Relaxed point defects in InGa5Al2N8 (I-4m2)

Each is one defect in a periodic cell, named by the atoms that it adds and removes. Nearby atoms may have rearranged, and its site needn't be the most stable one. Unless it was free, the lattice is the bulk crystal's, which may come from another functional.

Ga in place of one N atom (Al12Ga31In6N47, charge +3, atomic moments summing to 0.7 μB), loosely relaxed in r2SCAN+rVV10:
96
Lattice="-6.3959 0 -9.0384 -3.1979 9.5938 -4.5192 9.5938 3.1979 -4.5192" pbc="T T T"
Ga -1.626 11.192 -15.816
Ga 1.401 10.788 -15.74
N -3.216 11.318 -14.711
N 0.004 8.024 -14.641
N -0.065 11.114 -14.592
Al -6.092 9.594 -14.013
Al 3.183 6.418 -13.568
In -3.155 9.594 -13.563
Ga -0.001 6.387 -13.533
Al -0.021 9.547 -13.48
In 3.193 9.582 -13.531
In -9.361 9.578 -13.371
N -4.774 6.38 -12.476
N 1.57 3.198 -12.375
N -1.642 6.402 -12.448
N 1.643 6.402 -12.439
N -5.087 9.597 -12.413
N 1.475 9.602 -12.37
N -1.503 9.581 -12.345
Ga -6.965 9.599 -11.671
Ga -4.803 4.775 -11.309
Ga -1.596 4.808 -11.3
Ga 1.566 4.804 -11.292
Ga -4.749 7.907 -11.314
Ga -1.59 7.978 -11.277
Ga 1.596 7.997 -11.275
Ga 4.793 8.11 -11.283
Ga 1.608 11.189 -11.261
Ga 4.622 5.189 -11.21
Ga 4.829 11.234 -11.238
N -6.456 8.181 -10.275
N -3.185 1.633 -10.228
N -6.399 4.682 -10.217
N -0.011 4.665 -10.209
N -3.209 4.852 -10.161
N -3.218 7.966 -10.153
N -0.002 8.12 -10.195
N 0.006 11.064 -10.195
N 3.142 4.87 -10.08
N 3.204 7.971 -10.127
N 3.218 11.24 -10.12
Ga -3.192 3.24 -9.061
Al 6.377 9.569 -9.057
Al 0.009 3.211 -9.047
Ga 3.203 3.201 -9.005
Al -3.207 6.402 -9.04
In -0.006 6.386 -9.037
Al 3.189 6.431 -8.984
In 6.409 6.409 -9.003
Ga -3.203 9.594 -9.039
Al -0.003 9.592 -9.044
Ga 3.204 9.607 -9.028
Al 6.397 3.205 -8.935
N -1.57 3.214 -7.954
N -4.839 3.361 -7.971
N 1.563 3.187 -7.932
N 4.831 3.2 -7.907
N -1.748 6.392 -7.885
N 1.721 6.37 -7.869
N 4.68 6.395 -7.853
N -4.669 6.483 -7.868
N -4.816 9.593 -7.915
N -1.573 9.592 -7.942
N 1.563 9.596 -7.922
N 4.839 9.589 -7.918
Ga 1.623 1.604 -6.764
Ga -1.54 1.691 -6.785
Ga -1.609 4.817 -6.789
Ga 1.608 4.783 -6.774
Ga 1.65 7.949 -6.839
Ga 7.992 7.873 -6.759
Ga -1.637 7.98 -6.817
Ga 4.805 7.993 -6.761
Ga 4.804 4.807 -6.745
Ga 8.036 4.754 -6.714
N -3.215 1.427 -5.726
N -3.204 4.908 -5.696
N 3.198 4.925 -5.684
N 3.187 7.871 -5.675
N 0.004 7.964 -5.704
N -0.001 1.625 -5.634
N -0.01 4.738 -5.642
N 6.421 4.766 -5.611
N -3.152 7.901 -5.622
Al 0.009 3.19 -4.52
In 3.226 3.201 -4.515
Al 6.465 3.214 -4.511
Ga 0.003 6.354 -4.547
Al 3.207 6.385 -4.529
N -1.645 6.225 -3.457
N 1.473 3.199 -3.369
N 4.979 3.236 -3.375
N -1.449 3.111 -3.341
Ga 1.569 1.611 -2.297
Ga 4.858 1.657 -2.336
N 0.06 1.679 -1.088

Ga in place of one N atom (Al12Ga31In6N47, charge +1, atomic moments summing to 0.6 μB), loosely relaxed in r2SCAN+rVV10:
96
Lattice="-6.3959 0 -9.0384 -3.1979 9.5938 -4.5192 9.5938 3.1979 -4.5192" pbc="T T T"
Ga 1.284 10.829 -15.841
Ga -1.641 11.2 -15.819
N -3.228 11.32 -14.726
N -0.001 8.017 -14.639
N -0.122 11.084 -14.561
Al -6.205 9.594 -13.962
Al 3.194 6.406 -13.558
In -3.19 9.603 -13.553
In 3.164 9.639 -13.595
Ga -0.005 6.379 -13.543
Al -0.037 9.542 -13.482
In -9.364 9.523 -13.382
N -4.787 6.387 -12.484
N -1.651 6.394 -12.458
N 1.543 3.203 -12.39
N 1.634 6.4 -12.447
N -5.045 9.601 -12.423
N 1.47 9.602 -12.382
N -1.513 9.569 -12.347
Ga -7.199 9.545 -11.854
Ga -4.815 4.783 -11.317
Ga -1.605 4.797 -11.308
Ga 1.583 4.799 -11.293
Ga -4.796 7.954 -11.335
Ga -1.608 7.974 -11.285
Ga 1.595 8 -11.292
Ga 4.776 8.098 -11.313
Ga -1.593 11.193 -11.298
Ga 1.601 11.198 -11.288
Ga 4.686 5.11 -11.207
N -3.168 1.638 -10.273
N -6.481 8.222 -10.315
N -6.395 4.68 -10.204
N -0.017 4.661 -10.22
N -3.216 4.842 -10.172
N -3.235 7.959 -10.169
N -0.008 8.116 -10.208
N 0.001 11.066 -10.212
N 3.129 4.891 -10.07
N 3.194 7.978 -10.138
N 3.208 11.243 -10.14
Ga -3.215 3.214 -9.06
Al -0.01 3.204 -9.055
Al -3.228 6.397 -9.058
Ga -3.218 9.593 -9.057
Al -0.008 9.593 -9.059
Ga 3.189 3.203 -9.035
Al 6.387 3.249 -9.001
In -0.004 6.382 -9.046
Al 3.192 6.434 -8.998
In 6.428 6.454 -8.981
Ga 3.201 9.611 -9.047
N -1.581 3.201 -7.962
N -4.848 3.354 -7.958
N -1.58 9.59 -7.959
N 1.547 3.189 -7.94
N 4.824 3.205 -7.931
N -1.758 6.383 -7.912
N 1.721 6.377 -7.88
N 4.674 6.416 -7.854
N -4.7 6.476 -7.902
N -4.83 9.587 -7.931
N 1.564 9.599 -7.95
N 4.831 9.596 -7.932
Ga -1.599 1.658 -6.776
Ga -1.627 4.803 -6.806
Ga 1.595 4.788 -6.788
Ga 4.797 4.812 -6.772
Ga -4.777 8.025 -6.755
Ga -1.638 7.972 -6.832
Ga 1.647 7.961 -6.845
Ga 4.8 8.005 -6.762
Ga 8.001 7.872 -6.749
N -0.023 4.735 -5.655
N -3.223 4.919 -5.722
N 3.19 4.929 -5.698
N -3.178 7.873 -5.675
N 3.189 7.88 -5.683
N 0.021 7.953 -5.75
N -3.166 1.534 -5.636
N -0.005 1.626 -5.646
N 6.411 4.763 -5.628
Al -3.225 6.368 -4.562
Ga -0.022 6.363 -4.554
Al -0.002 3.185 -4.529
In 3.215 3.203 -4.529
Al 6.457 3.215 -4.526
Al 3.191 6.393 -4.539
N -1.669 6.162 -3.472
N 1.468 3.202 -3.379
N 4.97 3.235 -3.397
N -1.428 3.112 -3.318
Ga 1.566 1.61 -2.298
Ga 4.846 1.65 -2.346
Ga -1.554 1.547 -2.207
N 0.054 1.667 -1.087

Ga in place of one N atom (Al12Ga31In6N47, charge -1, atomic moments summing to 0.7 μB), loosely relaxed in r2SCAN+rVV10:
96
Lattice="-6.3959 0 -9.0384 -3.1979 9.5938 -4.5192 9.5938 3.1979 -4.5192" pbc="T T T"
Ga -1.619 11.194 -15.868
N -0.03 11.091 -14.741
N -3.192 11.339 -14.744
N 0.019 8.047 -14.644
In -3.156 9.632 -13.56
Al -3.197 6.445 -13.504
Ga 0.042 6.446 -13.507
Al -6.374 9.595 -13.541
Al 0.028 9.596 -13.533
In 3.171 9.642 -13.53
N 1.477 3.2 -12.401
N -4.749 6.391 -12.439
N -1.616 6.423 -12.427
N 1.67 6.39 -12.439
N 1.464 9.452 -12.354
N -7.855 9.595 -12.393
N -4.884 9.608 -12.403
N -1.443 9.604 -12.379
Ga -7.983 4.791 -11.29
Ga -4.803 4.793 -11.289
Ga -1.6 4.797 -11.309
Ga 1.584 4.799 -11.339
Ga -7.969 7.997 -11.307
Ga -4.728 7.987 -11.341
Ga -1.545 8.016 -11.274
Ga -1.563 11.191 -11.285
Ga 4.792 11.187 -11.288
Ga 1.625 7.923 -11.25
Ga 1.528 10.962 -11.125
N -6.314 8.08 -10.304
N -6.392 4.691 -10.193
N 0.004 4.671 -10.233
N 3.174 4.872 -10.194
N 0.026 8.087 -10.156
N -3.185 1.565 -10.134
N -3.193 4.845 -10.142
N 3.219 7.937 -10.118
N -3.156 7.966 -10.139
N -0.094 10.957 -10.067
N 3.241 11.169 -10.062
Al -6.16 9.622 -9.271
Ga 3.053 3.166 -9.202
Al -0.015 3.215 -9.074
Al -6.384 3.215 -9.043
Ga -3.198 3.209 -9.039
In 6.361 6.345 -9.003
Al -3.195 6.403 -9.021
In 0 6.351 -9.007
Al 3.213 6.387 -9.001
Al -0.003 9.519 -8.95
Ga 3.227 9.548 -8.996
Ga -3.121 9.6 -9.026
N -1.548 3.239 -7.972
N -4.825 3.211 -7.939
N 1.51 3.196 -7.937
Ga 4.889 3.196 -7.859
N -4.67 6.399 -7.868
N 1.734 6.381 -7.851
N -4.746 9.597 -7.942
N -1.546 9.562 -7.863
N 1.584 9.563 -7.892
N 4.852 9.6 -7.926
N -1.732 6.39 -7.848
N 4.654 6.531 -7.831
Ga -4.778 1.601 -6.787
Ga -1.525 1.647 -6.845
Ga -4.784 4.803 -6.768
Ga -1.609 4.794 -6.756
Ga 1.619 4.794 -6.757
Ga 7.995 4.806 -6.762
Ga -1.602 7.968 -6.735
Ga 1.628 7.966 -6.74
Ga 4.815 8.062 -6.74
Ga 4.791 5.021 -6.604
N -3.11 1.544 -5.814
N -3.196 4.903 -5.666
N -3.199 7.851 -5.669
N 3.219 7.891 -5.65
N 0.023 1.643 -5.623
N -0.002 4.75 -5.615
N 3.128 5.006 -5.583
N 0.016 8.017 -5.598
N 6.466 4.833 -5.517
In 3.213 3.196 -4.567
Al 0.004 3.196 -4.496
Al 6.392 3.202 -4.519
Al -3.194 6.379 -4.516
Ga 0.015 6.38 -4.5
N 4.919 3.198 -3.357
N -1.626 6.384 -3.416
N -1.475 3.195 -3.346
N 1.483 3.198 -3.346
Ga 4.801 1.604 -2.266
Ga 1.605 1.611 -2.25
N 0.017 1.74 -1.16
In 0.008 0.003 -0.008

Al in place of one N atom (Al13Ga30In6N47, charge +2), loosely relaxed in r2SCAN+rVV10:
96
Lattice="-6.3959 0 -9.0384 -3.1979 9.5938 -4.5192 9.5938 3.1979 -4.5192" pbc="T T T"
Ga 1.362 10.889 -15.939
Ga -1.634 11.191 -15.825
N -0.015 8.016 -14.658
N -3.234 11.312 -14.721
N -0.057 11.113 -14.63
Al -6.232 9.579 -13.952
Ga -0.014 6.386 -13.551
Al 3.165 6.428 -13.592
In -3.21 9.594 -13.561
In 3.163 9.609 -13.575
Al -0.026 9.561 -13.528
In -9.286 9.565 -13.291
N -4.792 6.376 -12.492
N -1.657 6.398 -12.464
N 1.624 6.407 -12.456
N 1.564 3.198 -12.39
N -5.136 9.598 -12.411
N -1.515 9.579 -12.38
N 1.456 9.606 -12.39
Al -6.802 9.64 -11.461
Ga 4.554 5.098 -11.408
Ga -4.823 4.773 -11.319
Ga -1.611 4.803 -11.313
Ga 1.561 4.804 -11.306
Ga -4.76 7.892 -11.32
Ga -1.598 7.981 -11.3
Ga 1.585 8.003 -11.295
Ga 4.766 8.121 -11.309
Ga -1.57 11.193 -11.315
Ga 1.598 11.186 -11.275
Ga 4.833 11.231 -11.234
N -6.45 8.209 -10.266
N -3.21 1.62 -10.228
N -6.424 4.69 -10.241
N -0.026 4.667 -10.224
N -3.222 4.852 -10.178
N -3.223 7.966 -10.171
N -0.016 8.121 -10.213
N -0.002 11.061 -10.209
N 3.135 4.888 -10.103
N 3.185 7.983 -10.141
N 3.205 11.241 -10.133
Ga -3.229 3.237 -9.064
Al -0.003 3.209 -9.067
Ga 3.2 3.207 -9.051
Al -3.227 6.401 -9.05
In -0.013 6.389 -9.05
Al -0.015 9.591 -9.057
Al 6.363 9.557 -9.081
Al 3.184 6.43 -9.014
In 6.384 6.386 -9.039
Ga -3.211 9.593 -9.05
Ga 3.189 9.609 -9.039
Al 6.413 3.207 -8.884
N -1.584 3.212 -7.97
N 1.558 3.187 -7.957
N -4.873 3.427 -8.001
N -1.583 9.589 -7.957
N 4.817 3.201 -7.911
N -1.76 6.388 -7.904
N 1.714 6.38 -7.883
N 4.665 6.398 -7.866
N -4.695 6.501 -7.891
N -4.801 9.589 -7.898
N 1.548 9.599 -7.939
N 4.823 9.587 -7.935
Ga -1.53 1.71 -6.781
Ga -1.627 4.815 -6.802
Ga 1.599 4.784 -6.799
Ga 4.791 4.812 -6.759
Ga 7.968 7.869 -6.783
Ga -1.662 7.977 -6.826
Ga 1.626 7.962 -6.845
Ga 4.788 7.996 -6.776
Ga 8.039 4.752 -6.708
N -3.168 1.403 -5.691
N 0.014 1.623 -5.651
N -0.019 4.728 -5.665
N -3.228 4.897 -5.722
N 3.183 4.923 -5.697
N 3.168 7.875 -5.685
N -0.014 7.957 -5.721
N 6.404 4.761 -5.622
N -3.166 7.899 -5.631
Ga -0.03 6.346 -4.56
Al -0.006 3.187 -4.529
In 3.215 3.198 -4.527
Al 6.461 3.21 -4.517
Al 3.19 6.385 -4.545
N -1.669 6.164 -3.488
N -1.469 3.093 -3.358
N 1.462 3.196 -3.38
N 4.965 3.223 -3.38
Ga 1.545 1.606 -2.301
Ga 4.825 1.641 -2.328
N 0.051 1.667 -1.084

Al in place of one N atom (Al13Ga30In6N47, charge +4), loosely relaxed in r2SCAN+rVV10:
96
Lattice="-6.3959 0 -9.0384 -3.1979 9.5938 -4.5192 9.5938 3.1979 -4.5192" pbc="T T T"
Ga -1.645 11.194 -15.831
Ga 1.377 10.794 -15.681
N -3.223 11.319 -14.714
N 0 8.028 -14.649
N -0.088 11.125 -14.587
Al -6.137 9.606 -14.008
Al 3.174 6.408 -13.577
In -3.156 9.591 -13.577
Ga -0.003 6.387 -13.54
Al -0.034 9.542 -13.478
In 3.198 9.571 -13.524
In -9.331 9.591 -13.364
N -4.768 6.364 -12.487
N -1.643 6.403 -12.452
N 1.574 3.196 -12.392
N 1.642 6.401 -12.447
N -5.084 9.597 -12.422
N 1.472 9.605 -12.381
N -1.513 9.583 -12.344
Al -6.674 9.587 -11.48
Ga -4.796 4.762 -11.313
Ga -1.596 4.806 -11.308
Ga 1.549 4.799 -11.311
Ga -4.693 7.858 -11.327
Ga -1.582 7.976 -11.282
Ga 1.591 7.994 -11.283
Ga 4.791 8.096 -11.28
Ga 1.599 11.18 -11.255
Ga 4.59 5.2 -11.167
Ga 4.83 11.232 -11.228
N -6.471 8.183 -10.296
N -3.186 1.638 -10.237
N -6.394 4.683 -10.221
N -0.013 4.668 -10.216
N -3.211 4.851 -10.161
N -0.001 8.12 -10.202
N 0 11.061 -10.196
N 3.126 4.853 -10.084
N -3.212 7.962 -10.146
N 3.202 7.96 -10.136
N 3.213 11.235 -10.128
Ga -3.184 3.236 -9.077
Al 0.011 3.217 -9.059
Al 6.369 9.582 -9.057
Ga 3.18 3.199 -8.989
Al -3.2 6.394 -9.035
In -0.007 6.388 -9.042
Al 3.173 6.433 -8.98
In 6.409 6.411 -9.003
Ga -3.203 9.593 -9.037
Al -0.005 9.59 -9.047
Ga 3.201 9.602 -9.035
Al 6.38 3.197 -8.88
N -1.57 3.23 -7.962
N -4.833 3.298 -7.973
N 1.549 3.19 -7.925
N 4.812 3.197 -7.902
N -1.745 6.397 -7.883
N 1.712 6.372 -7.865
N 4.677 6.385 -7.867
N -4.667 6.47 -7.867
N -4.822 9.595 -7.919
N -1.576 9.591 -7.946
N 1.561 9.594 -7.93
N 4.835 9.587 -7.923
Ga 1.623 1.604 -6.764
Ga -1.493 1.732 -6.805
Ga -1.605 4.831 -6.787
Ga 1.601 4.788 -6.77
Ga 7.99 7.895 -6.756
Ga -1.637 7.986 -6.819
Ga 1.644 7.959 -6.839
Ga 4.799 7.991 -6.771
Ga 4.797 4.808 -6.741
Ga 8.032 4.76 -6.709
N -3.267 1.403 -5.781
N -3.203 4.907 -5.694
N 3.194 4.92 -5.689
N 3.185 7.867 -5.683
N -0.002 7.974 -5.699
N -0.008 1.629 -5.626
N -0.017 4.746 -5.635
N 6.415 4.767 -5.619
N -3.148 7.915 -5.616
Ga 0.008 6.366 -4.554
Al 0.011 3.201 -4.516
In 3.228 3.198 -4.519
Al 6.464 3.212 -4.521
Al 3.216 6.38 -4.542
N 1.474 3.196 -3.373
N 4.98 3.234 -3.38
N -1.641 6.299 -3.446
N -1.454 3.128 -3.343
Ga 1.566 1.609 -2.305
Ga 4.856 1.651 -2.344
N 0.056 1.676 -1.097

Al in place of one N atom (Al13Ga30In6N47, charge -2), loosely relaxed in r2SCAN+rVV10:
96
Lattice="-6.3959 0 -9.0384 -3.1979 9.5938 -4.5192 9.5938 3.1979 -4.5192" pbc="T T T"
Ga 1.226 11.191 -16.114
Ga -1.65 11.213 -15.852
N -0.02 8.013 -14.667
N -3.231 11.316 -14.719
N -0.136 11.093 -14.611
Al -6.519 9.618 -13.69
Ga -0.019 6.389 -13.564
Al 3.163 6.438 -13.596
Al -0.027 9.566 -13.551
In -3.226 9.599 -13.53
In -9.395 9.584 -13.441
N -1.644 6.395 -12.451
N 1.609 6.409 -12.468
N 1.415 3.194 -12.436
N -4.752 6.38 -12.45
N -5.02 9.592 -12.354
N -1.474 9.567 -12.369
N 1.466 9.597 -12.413
Ga 4.464 4.798 -11.613
Ga -4.811 4.783 -11.283
Ga -1.617 4.787 -11.303
Ga 1.56 4.77 -11.335
Ga -4.618 7.927 -11.275
Ga -1.54 7.988 -11.285
Ga 1.609 8.001 -11.315
Ga 4.772 8.039 -11.325
Ga -1.545 11.185 -11.316
Ga 1.599 11.175 -11.302
Al -6.665 9.567 -11.224
Ga 4.834 11.163 -11.242
N -3.169 1.619 -10.211
N -6.436 4.709 -10.242
N -0.032 4.663 -10.215
N 0.041 8.122 -10.196
N 0.025 11.053 -10.203
N 3.186 11.224 -10.154
N -3.205 4.841 -10.136
N 3.09 4.885 -10.105
N -3.081 7.946 -10.1
N 3.19 7.973 -10.148
N -6.033 8.258 -10.021
Al 0.013 3.2 -9.054
Ga 3.243 3.197 -9.108
In 6.356 6.342 -9.089
In -6.426 6.457 -9.107
Al 6.36 9.552 -9.079
Ga -3.218 3.188 -9.023
Al -3.196 6.386 -9.002
In 0.001 6.382 -9.036
Al 3.172 6.412 -9.033
Ga -3.152 9.593 -9.001
Al 0.018 9.589 -9.032
Ga 3.187 9.598 -9.045
Al 6.584 3.207 -8.767
N -4.886 3.349 -8.003
N -1.549 3.216 -7.931
N 1.583 3.195 -7.942
N 4.871 3.195 -7.921
N -4.697 6.424 -7.89
N -1.724 6.388 -7.859
N 1.722 6.398 -7.864
N 4.653 6.396 -7.882
N -1.524 9.595 -7.916
N 1.573 9.6 -7.932
N 4.81 9.577 -7.947
N -4.679 9.598 -7.758
Ga -1.448 1.667 -6.754
Ga -1.606 4.81 -6.761
Ga 1.596 4.799 -6.788
Ga 4.774 4.81 -6.783
Ga 7.961 7.949 -6.808
Ga -1.615 7.989 -6.756
Ga 1.611 7.986 -6.786
Ga 4.784 7.994 -6.787
Ga 8.032 4.826 -6.718
N -3.232 4.883 -5.718
N 3.187 4.929 -5.688
N -3.201 7.823 -5.684
N 3.198 7.874 -5.677
N 0.025 8.001 -5.665
N 0.106 1.641 -5.595
N 0.001 4.756 -5.617
N 6.376 4.771 -5.641
N -2.896 1.35 -5.522
Al -0.005 3.205 -4.494
In 3.171 3.193 -4.524
Al 6.384 3.205 -4.546
Ga -0.028 6.417 -4.5
Al 3.196 6.396 -4.53
N -1.696 6.246 -3.481
N -1.499 3.165 -3.372
N 4.911 3.222 -3.389
N 1.459 3.206 -3.341
Ga 4.809 1.633 -2.295
Ga 1.574 1.607 -2.239
N -0.005 1.764 -1.155

Al in place of one N atom (Al13Ga30In6N47, charge +3, atomic moments summing to 0.6 μB), loosely relaxed in r2SCAN+rVV10:
96
Lattice="-6.3959 0 -9.0384 -3.1979 9.5938 -4.5192 9.5938 3.1979 -4.5192" pbc="T T T"
Ga 1.363 10.859 -15.822
Ga -1.646 11.193 -15.835
N -0.014 8.021 -14.661
N -3.234 11.315 -14.724
N -0.079 11.117 -14.616
Al -6.183 9.593 -13.995
Ga -0.015 6.387 -13.553
Al 3.164 6.419 -13.59
In -3.188 9.591 -13.575
In 3.173 9.589 -13.555
Al -0.035 9.551 -13.512
In -9.313 9.579 -13.334
N -4.786 6.371 -12.495
N -1.657 6.399 -12.464
N 1.627 6.404 -12.457
N 1.565 3.197 -12.399
N -5.121 9.597 -12.423
N -1.519 9.58 -12.37
N 1.457 9.605 -12.392
Al -6.745 9.608 -11.479
Ga -4.819 4.768 -11.321
Ga -1.61 4.804 -11.316
Ga 1.55 4.801 -11.315
Ga 4.57 5.129 -11.302
Ga -4.736 7.875 -11.329
Ga -1.596 7.978 -11.298
Ga 1.581 7.999 -11.295
Ga 4.773 8.103 -11.3
Ga -1.578 11.195 -11.308
Ga 1.592 11.182 -11.272
Ga 4.826 11.231 -11.238
N -6.466 8.192 -10.286
N -3.204 1.632 -10.239
N -6.418 4.686 -10.237
N -0.025 4.667 -10.226
N -3.224 4.851 -10.175
N -3.225 7.964 -10.166
N -0.015 8.121 -10.213
N -0.009 11.062 -10.209
N 3.128 4.868 -10.102
N 3.187 7.971 -10.146
N 3.203 11.238 -10.137
Ga -3.213 3.239 -9.075
Al -0.002 3.213 -9.07
In -0.016 6.389 -9.053
Ga -3.214 9.593 -9.052
Al -0.018 9.591 -9.058
Al 6.361 9.568 -9.075
Ga 3.184 3.2 -9.029
Al -3.22 6.398 -9.049
Al 3.176 6.429 -9.008
In 6.388 6.399 -9.028
Ga 3.188 9.604 -9.044
Al 6.387 3.202 -8.89
N -1.582 3.222 -7.972
N -4.859 3.364 -7.991
N -1.588 9.59 -7.957
N 1.548 3.189 -7.949
N 4.807 3.199 -7.912
N -1.759 6.393 -7.9
N 1.709 6.375 -7.884
N 4.665 6.392 -7.874
N -4.687 6.484 -7.884
N -4.819 9.592 -7.916
N 1.548 9.597 -7.941
N 4.822 9.587 -7.936
Ga 1.63 7.959 -6.851
Ga -1.521 1.723 -6.798
Ga -1.621 4.824 -6.8
Ga 1.594 4.787 -6.791
Ga 4.788 4.811 -6.756
Ga 7.972 7.885 -6.779
Ga -1.655 7.981 -6.829
Ga 4.787 7.993 -6.781
Ga 8.03 4.757 -6.716
N -3.229 1.405 -5.745
N -0.023 4.739 -5.655
N -3.22 4.902 -5.715
N 3.182 4.922 -5.699
N 3.17 7.871 -5.69
N -0.014 7.965 -5.717
N -0.004 1.627 -5.647
N 6.404 4.764 -5.626
N -3.161 7.91 -5.625
Ga -0.018 6.356 -4.56
Al -0.003 3.194 -4.529
In 3.214 3.199 -4.529
Al 6.457 3.21 -4.525
Al 3.195 6.383 -4.55
N -1.662 6.23 -3.472
N -1.468 3.111 -3.358
N 1.461 3.196 -3.382
N 4.966 3.228 -3.387
Ga 1.549 1.608 -2.309
Ga 4.835 1.646 -2.343
N 0.047 1.67 -1.094

Al in place of one N atom (Al13Ga30In6N47, charge +1, atomic moments summing to 0.5 μB), loosely relaxed in r2SCAN+rVV10:
96
Lattice="-6.3959 0 -9.0384 -3.1979 9.5938 -4.5192 9.5938 3.1979 -4.5192" pbc="T T T"
Ga 1.313 10.924 -15.897
Ga -1.629 11.199 -15.826
N -0.012 8.011 -14.651
N -3.228 11.317 -14.724
N -0.103 11.087 -14.576
Al -6.328 9.603 -13.94
Ga -0.01 6.381 -13.552
Al 3.17 6.421 -13.592
In -3.231 9.598 -13.559
In 3.163 9.612 -13.582
Al -0.042 9.546 -13.504
In -9.189 9.572 -13.275
N -4.785 6.381 -12.493
N -1.655 6.396 -12.463
N 1.625 6.403 -12.454
N 1.587 3.196 -12.405
N -5.12 9.595 -12.415
N -1.531 9.569 -12.365
N 1.458 9.598 -12.385
Al -6.858 9.612 -11.514
Ga 4.512 5.065 -11.388
Ga -4.825 4.778 -11.323
Ga -1.611 4.798 -11.315
Ga 1.562 4.789 -11.309
Ga -4.759 7.909 -11.324
Ga -1.6 7.976 -11.293
Ga 1.59 7.997 -11.293
Ga 4.77 8.11 -11.309
Ga -1.578 11.19 -11.311
Ga 1.602 11.185 -11.279
N -3.172 1.65 -10.276
N -6.431 8.2 -10.266
N -6.423 4.687 -10.239
N -0.029 4.665 -10.223
N -3.224 4.852 -10.178
N -3.22 7.963 -10.165
N -0.011 8.117 -10.209
N -0.001 11.062 -10.21
N 3.1 4.896 -10.069
N 3.189 7.98 -10.138
N 3.209 11.241 -10.138
Ga -3.231 3.225 -9.071
Al -0.008 3.207 -9.064
Al -0.01 9.59 -9.055
Al 6.37 9.566 -9.074
Ga 3.189 3.2 -9.047
Al -3.228 6.399 -9.049
In -0.007 6.383 -9.045
Al 3.18 6.434 -9.002
Ga -3.209 9.593 -9.048
Ga 3.196 9.611 -9.042
Al 6.413 3.201 -8.913
N -1.587 3.211 -7.967
N -4.871 3.407 -7.989
N -1.578 9.59 -7.957
N 1.547 3.19 -7.943
N 4.821 3.198 -7.919
N -1.759 6.387 -7.905
N 1.715 6.384 -7.875
N 4.672 6.398 -7.868
N -4.695 6.493 -7.89
N -4.805 9.591 -7.905
N 1.559 9.601 -7.949
N 4.826 9.587 -7.933
Ga -1.544 1.686 -6.793
Ga -1.627 4.814 -6.801
Ga 1.596 4.791 -6.79
Ga 4.797 4.809 -6.764
Ga 7.969 7.879 -6.788
Ga -1.648 7.976 -6.815
Ga 1.63 7.971 -6.837
Ga 4.795 7.996 -6.775
Ga -4.752 8.032 -6.717
N -3.189 1.393 -5.721
N -0.023 4.738 -5.658
N -3.226 4.901 -5.716
N 3.189 4.923 -5.698
N 3.182 7.877 -5.687
N 0.013 7.957 -5.74
N 0.005 1.625 -5.649
N 6.411 4.762 -5.629
N -3.163 7.899 -5.631
Ga -0.033 6.369 -4.555
In -3.212 3.175 -4.538
Al -0.01 3.191 -4.533
In 3.221 3.198 -4.526
Al 6.485 3.212 -4.523
Al 3.192 6.389 -4.548
N -1.67 6.189 -3.468
N -1.475 3.101 -3.367
N 1.461 3.203 -3.39
N 4.983 3.234 -3.399
Ga 1.555 1.614 -2.298
Ga 4.84 1.649 -2.34
Ga -1.546 1.56 -2.196
N 0.048 1.678 -1.097

Al in place of one N atom (Al13Ga30In6N47, charge -1, atomic moments summing to 0.5 μB), loosely relaxed in r2SCAN+rVV10:
96
Lattice="-6.3959 0 -9.0384 -3.1979 9.5938 -4.5192 9.5938 3.1979 -4.5192" pbc="T T T"
Ga 1.276 11.13 -16.095
Ga -1.646 11.205 -15.85
N -0.022 8.014 -14.666
N -3.228 11.316 -14.72
N -0.11 11.099 -14.636
Al -6.53 9.605 -13.722
Ga -0.018 6.391 -13.562
Al 3.163 6.45 -13.598
Al -0.037 9.57 -13.555
In 3.162 9.65 -13.604
In -9.354 9.585 -13.463
In -3.257 9.6 -13.538
N -4.758 6.387 -12.451
N -1.645 6.398 -12.453
N 1.613 6.414 -12.466
N 1.483 3.195 -12.439
N -5.068 9.593 -12.354
N -1.503 9.576 -12.385
N 1.449 9.601 -12.408
Ga 4.507 4.853 -11.563
Ga -4.813 4.786 -11.287
Ga -1.613 4.791 -11.305
Ga 1.561 4.78 -11.335
Ga -4.643 7.919 -11.264
Ga -1.547 7.993 -11.292
Ga 1.602 8.005 -11.311
Ga 4.772 8.048 -11.321
Ga -1.548 11.188 -11.314
Ga 1.597 11.179 -11.294
Al -6.675 9.565 -11.199
Ga 4.835 11.163 -11.239
N -3.173 1.619 -10.207
N -6.434 4.717 -10.241
N -0.025 4.663 -10.22
N 0.03 8.125 -10.199
N 0.019 11.055 -10.202
N -3.205 4.844 -10.145
N 3.106 4.884 -10.12
N -3.094 7.954 -10.114
N 3.188 7.973 -10.149
N 3.19 11.224 -10.149
N -6.054 8.256 -10.006
Al 0.015 3.203 -9.057
Ga 3.242 3.197 -9.104
In 6.361 6.352 -9.068
Al 6.355 9.542 -9.084
Ga -3.216 3.199 -9.034
Al -3.199 6.39 -9.011
In -0.002 6.385 -9.043
Al 3.174 6.414 -9.035
Ga -3.157 9.594 -9.001
Al 0.012 9.59 -9.033
Ga 3.184 9.597 -9.044
Al 6.58 3.211 -8.75
N -4.883 3.353 -8
N -1.551 3.208 -7.936
N 1.586 3.194 -7.949
N 4.864 3.198 -7.916
N -4.694 6.426 -7.89
N -1.727 6.382 -7.868
N 1.719 6.393 -7.87
N 4.649 6.396 -7.876
N -1.53 9.594 -7.914
N 1.569 9.596 -7.93
N 4.809 9.576 -7.945
N -4.678 9.599 -7.755
Ga -1.608 4.807 -6.766
Ga 1.6 4.795 -6.789
Ga 4.779 4.811 -6.775
Ga 7.962 7.939 -6.803
Ga -1.625 7.979 -6.766
Ga 1.609 7.98 -6.792
Ga 4.779 7.994 -6.783
Ga -1.469 1.675 -6.746
Ga 8.039 4.826 -6.712
N -3.231 4.876 -5.72
N 3.188 4.927 -5.686
N -3.202 7.817 -5.678
N 3.188 7.875 -5.674
N 0.019 7.987 -5.673
N 0.093 1.636 -5.606
N 0.002 4.75 -5.626
N 6.383 4.771 -5.635
N -2.918 1.357 -5.515
Al -0.001 3.202 -4.498
In 3.19 3.194 -4.52
Al 6.417 3.204 -4.541
Ga -0.025 6.4 -4.512
Al 3.195 6.394 -4.53
N -1.697 6.231 -3.489
N -1.49 3.161 -3.368
N 4.937 3.218 -3.385
N 1.467 3.209 -3.349
Ga 4.81 1.629 -2.295
Ga 1.571 1.614 -2.246
N 0.001 1.77 -1.145
